Relaxed crystal structures

NaHgAs (P63mc), relaxed in r2SCAN:
{"group": "P6_3mc", "cell": {"a": 4.561, "c": 7.493}, "sites": [["Na", "2a", 0, 0, 0], ["Hg", "2b", "1/3", "2/3", 0.2933], ["As", "2b", "1/3", "2/3", 0.6953]]}

BaAuAs (I41md), relaxed in r2SCAN:
{"group": "I4_1md", "cell": {"a": 4.571, "c": 15.765}, "sites": [["Ba", "4a", 0, 0, 0], ["Au", "4a", 0, 0, 0.5851], ["As", "4a", 0, 0, 0.4162]]}

LiHgAs (P63mc), relaxed in r2SCAN:
{"group": "P6_3mc", "cell": {"a": 4.404, "c": 7.401}, "sites": [["Li", "2a", 0, 0, 0], ["Hg", "2b", "1/3", "2/3", 0.2579], ["As", "2b", "1/3", "2/3", 0.6208]]}
